Relaxed surfaces of Mo3Al2C (P4132)

Miller indices refer to the conventional cell with roughly a = 6.9 Å. A slab's termination, or an adsorbate's site, needn't be the most stable one. Unless it was free, the lattice is the bulk crystal's, which may come from another functional.

A (110) slab with OH added as an adsorbate (Al16C8HMo24O), relaxed in RPBE with the first 28 atoms held:
50
Lattice="6.9104 0 0 0 9.7728 0 0 0 23.6003" pbc="T T F"
Al 4.778 0.117 6.175
Al 3.86 7.212 6.175
Mo 5.273 2.765 6.332
Mo 3.365 4.565 6.332
Al 2.725 1.861 6.542
Al 5.913 5.469 6.542
C 0.864 8.551 7.156
Mo 0.347 0.774 7.521
Mo 1.38 6.556 7.521
Mo 0.864 3.665 7.645
Mo 5.904 8.046 7.896
Mo 2.734 9.056 7.896
C 6.048 2.474 8.171
C 2.59 4.856 8.171
Mo 4.319 3.665 8.692
Mo 4.887 0.818 8.964
Mo 3.751 6.512 8.964
Al 2.262 1.728 9.231
Al 6.376 5.601 9.231
C 4.319 8.551 9.27
Al 0.461 0.032 10.017
Al 1.267 7.298 10.017
Mo 6.606 2.899 10.191
Mo 2.032 4.43 10.191
Mo 5.487 7.786 10.91
Mo 3.151 9.317 10.91
Al 3.916 2.411 11.084
Al 4.722 4.918 11.084
C 0.869 3.653 11.828
Al 5.724 0.72 11.881
Al 2.92 6.619 11.875
Mo 1.456 1.62 12.128
Mo 0.269 5.69 12.099
Mo 0.852 8.545 12.413
C 6.048 7.339 12.92
C 2.599 9.722 12.924
Mo 6.203 3.174 13.208
Mo 2.468 4.161 13.159
Mo 4.344 8.552 13.459
Mo 3.79 1.675 13.6
Mo 4.849 5.645 13.608
C 4.322 3.656 13.975
Al 6.196 0.583 14.566
Al 2.469 6.765 14.565
Mo 6.835 7.657 14.754
Mo 1.847 9.474 14.765
Al 1.315 2.346 15.017
Al 0.42 4.992 15.011
O 0.898 3.68 16.346
H 1.539 3.907 17.041

A (110) slab with OH added as an adsorbate (Al16C8HMo24O), relaxed in RPBE with the first 28 atoms held:
50
Lattice="6.9104 0 0 0 9.7728 0 0 0 23.6003" pbc="T T F"
Al 4.778 0.117 6.175
Al 3.86 7.212 6.175
Mo 5.273 2.765 6.332
Mo 3.365 4.565 6.332
Al 2.725 1.861 6.542
Al 5.913 5.469 6.542
C 0.864 8.551 7.156
Mo 0.347 0.774 7.521
Mo 1.38 6.556 7.521
Mo 0.864 3.665 7.645
Mo 5.904 8.046 7.896
Mo 2.734 9.056 7.896
C 6.048 2.474 8.171
C 2.59 4.856 8.171
Mo 4.319 3.665 8.692
Mo 4.887 0.818 8.964
Mo 3.751 6.512 8.964
Al 2.262 1.728 9.231
Al 6.376 5.601 9.231
C 4.319 8.551 9.27
Al 0.461 0.032 10.017
Al 1.267 7.298 10.017
Mo 6.606 2.899 10.191
Mo 2.032 4.43 10.191
Mo 5.487 7.786 10.91
Mo 3.151 9.317 10.91
Al 3.916 2.411 11.084
Al 4.722 4.918 11.084
C 0.85 3.685 11.847
Al 2.917 6.594 11.829
Al 5.721 0.714 11.874
Mo 1.432 1.641 12.12
Mo 0.277 5.725 12.153
Mo 0.937 8.533 12.427
C 2.606 0.04 12.934
C 6.061 7.436 12.953
Mo 6.177 3.159 13.225
Mo 2.385 4.165 13.286
Mo 4.259 8.548 13.425
Mo 4.844 5.701 13.52
Mo 3.797 1.692 13.595
C 4.299 3.707 13.879
Al 2.417 6.758 14.43
Al 6.1 0.578 14.594
Mo 1.695 9.389 14.738
Al 1.299 2.263 14.925
Al 0.375 4.883 14.926
Mo 6.701 7.642 14.854
O 6.804 6.004 16.34
H 0.566 6.194 17.017

A (110) slab with OH added as an adsorbate (Al16C8HMo24O), relaxed in RPBE with the first 28 atoms held:
50
Lattice="6.9104 0 0 0 9.7728 0 0 0 23.6003" pbc="T T F"
Al 4.778 0.117 6.175
Al 3.86 7.212 6.175
Mo 5.273 2.765 6.332
Mo 3.365 4.565 6.332
Al 2.725 1.861 6.542
Al 5.913 5.469 6.542
C 0.864 8.551 7.156
Mo 0.347 0.774 7.521
Mo 1.38 6.556 7.521
Mo 0.864 3.665 7.645
Mo 5.904 8.046 7.896
Mo 2.734 9.056 7.896
C 6.048 2.474 8.171
C 2.59 4.856 8.171
Mo 4.319 3.665 8.692
Mo 4.887 0.818 8.964
Mo 3.751 6.512 8.964
Al 2.262 1.728 9.231
Al 6.376 5.601 9.231
C 4.319 8.551 9.27
Al 0.461 0.032 10.017
Al 1.267 7.298 10.017
Mo 6.606 2.899 10.191
Mo 2.032 4.43 10.191
Mo 5.487 7.786 10.91
Mo 3.151 9.317 10.91
Al 3.916 2.411 11.084
Al 4.722 4.918 11.084
Al 5.69 0.707 11.809
C 0.875 3.643 11.811
Al 2.944 6.622 11.822
Mo 1.409 1.57 12.194
Mo 0.309 5.723 12.156
Mo 0.852 8.534 12.443
C 6.04 7.358 12.932
C 2.604 9.701 12.935
Mo 6.208 3.178 13.184
Mo 2.448 4.152 13.169
Mo 4.334 8.556 13.481
Mo 3.773 1.642 13.584
Mo 4.865 5.677 13.587
C 4.322 3.658 13.877
Al 6.252 0.65 14.351
Al 2.429 6.695 14.397
Mo 6.875 7.661 14.845
Al 0.415 4.989 14.928
Mo 1.811 9.471 14.866
Al 1.333 2.353 14.951
O 0.874 8.566 16.59
H 0.351 9.177 17.133

A (110) slab with OH added as an adsorbate (Al16C8HMo24O), relaxed in RPBE with the first 28 atoms held:
50
Lattice="6.9104 0 0 0 9.7728 0 0 0 23.6003" pbc="T T F"
Al 4.778 0.117 6.175
Al 3.86 7.212 6.175
Mo 5.273 2.765 6.332
Mo 3.365 4.565 6.332
Al 2.725 1.861 6.542
Al 5.913 5.469 6.542
C 0.864 8.551 7.156
Mo 0.347 0.774 7.521
Mo 1.38 6.556 7.521
Mo 0.864 3.665 7.645
Mo 5.904 8.046 7.896
Mo 2.734 9.056 7.896
C 6.048 2.474 8.171
C 2.59 4.856 8.171
Mo 4.319 3.665 8.692
Mo 4.887 0.818 8.964
Mo 3.751 6.512 8.964
Al 2.262 1.728 9.231
Al 6.376 5.601 9.231
C 4.319 8.551 9.27
Al 0.461 0.032 10.017
Al 1.267 7.298 10.017
Mo 6.606 2.899 10.191
Mo 2.032 4.43 10.191
Mo 5.487 7.786 10.91
Mo 3.151 9.317 10.91
Al 3.916 2.411 11.084
Al 4.722 4.918 11.084
Al 5.703 0.708 11.832
C 0.862 3.683 11.813
Al 2.927 6.613 11.841
Mo 1.427 1.63 12.129
Mo 0.3 5.735 12.141
Mo 0.901 8.566 12.462
C 2.629 0.032 12.924
C 6.082 7.405 12.969
Mo 6.181 3.17 13.153
Mo 2.438 4.162 13.188
Mo 4.285 8.542 13.433
Mo 3.819 1.697 13.598
Mo 4.873 5.702 13.578
C 4.322 3.7 13.912
Al 6.205 0.599 14.438
Al 2.362 6.713 14.437
Mo 1.762 9.401 14.715
Al 1.332 2.306 14.912
Al 0.407 4.927 14.909
Mo 6.669 7.558 14.987
O 6.096 7.878 16.781
H 5.423 8.493 17.111
